Relaxed structures from a DFT study of SiI4 adsorbed on a free monolayer of MoS2

They can include metastable forms and reference structures, such as a clean host or a free molecule. Learned potentials proposed many of the starting structures, and made any amorphous part.

A slab (I4Mo16S32Si), relaxed in r2SCAN+rVV10 with the first atom held:
53
Lattice="12.6927 0 0 -6.3464 10.9922 0 0 0 24" pbc="T T F"
S 1.587 0.916 5
S 4.757 0.915 4.996
S 7.933 0.915 4.992
S 11.107 0.915 4.994
S 0 3.66 5
S 3.172 3.661 5
S 6.345 3.664 4.997
S 9.519 3.664 4.997
S -1.589 6.408 4.996
S 1.586 6.406 4.994
S 4.761 6.408 4.996
S 7.933 6.409 4.998
S -3.176 9.157 4.996
S -0.002 9.158 4.992
S 3.173 9.157 4.991
S 6.349 9.157 4.996
Mo 6.347 1.83 6.548
Mo 9.518 1.83 6.548
Mo -0.002 7.326 6.547
Mo 3.174 7.326 6.547
Mo -1.587 10.072 6.548
Mo 1.586 10.074 6.547
Mo 4.759 10.072 6.547
Mo -0.001 1.829 6.555
Mo 3.173 1.83 6.556
Mo -1.587 4.577 6.553
Mo 1.586 4.577 6.555
Mo 4.759 4.577 6.553
Mo 7.932 4.578 6.553
Mo -3.174 7.325 6.553
Mo 6.346 7.325 6.553
Mo -4.76 10.075 6.553
S 1.585 0.913 8.112
S 4.765 0.91 8.102
S 7.933 0.912 8.104
S 11.1 0.909 8.101
S -0.001 3.662 8.111
S 3.173 3.662 8.112
S 6.345 3.66 8.108
S 9.519 3.66 8.109
S -1.585 6.41 8.108
S 1.586 6.416 8.1
S 4.758 6.41 8.108
S 7.932 6.41 8.109
S -3.173 9.159 8.108
S 0 9.158 8.103
S 3.172 9.158 8.102
S 6.344 9.159 8.107
I -0.441 1.643 11.591
I 3.529 1.583 11.582
I 1.594 5.052 11.566
Si 1.563 2.764 12.412
I 1.568 2.785 14.848

A slab (I4Mo16S32Si), relaxed in r2SCAN+rVV10 with the first atom held:
53
Lattice="12.6927 0 0 -6.3464 10.9922 0 0 0 24" pbc="T T F"
S 1.587 0.916 5
S 4.76 0.913 5.001
S 7.934 0.913 5.001
S 11.108 0.916 5
S 0.001 3.662 5
S 3.171 3.661 4.995
S 6.347 3.659 4.991
S 9.524 3.661 4.995
S -1.583 6.412 5.001
S 1.585 6.412 5.001
S 4.757 6.413 4.991
S 7.938 6.413 4.991
S -3.17 9.161 5.001
S 0.001 9.159 5.005
S 3.172 9.161 5.001
S 6.348 9.162 4.995
Mo 4.763 4.58 6.544
Mo 7.933 4.58 6.544
Mo 6.348 7.325 6.544
Mo 0.001 1.831 6.558
Mo 3.175 1.831 6.555
Mo 6.348 1.831 6.554
Mo 9.521 1.831 6.554
Mo -1.586 4.579 6.554
Mo 1.588 4.579 6.555
Mo -3.172 7.327 6.554
Mo 0.001 7.327 6.559
Mo 3.174 7.327 6.554
Mo -4.759 10.075 6.554
Mo -1.586 10.075 6.559
Mo 1.588 10.075 6.559
Mo 4.761 10.075 6.554
S 1.589 0.914 8.111
S 4.761 0.917 8.113
S 7.934 0.918 8.113
S 11.106 0.914 8.111
S 0.001 3.665 8.111
S 3.182 3.667 8.102
S 6.348 3.667 8.103
S 9.513 3.668 8.102
S -1.588 6.41 8.113
S 1.59 6.41 8.113
S 4.764 6.409 8.103
S 7.931 6.409 8.103
S -3.175 9.158 8.113
S 0.001 9.159 8.115
S 3.177 9.158 8.113
S 6.348 9.15 8.101
I 1.978 2.972 11.588
I 10.699 2.971 11.589
I 6.34 10.524 11.589
Si -0.008 1.825 12.42
I -0.006 1.825 14.856
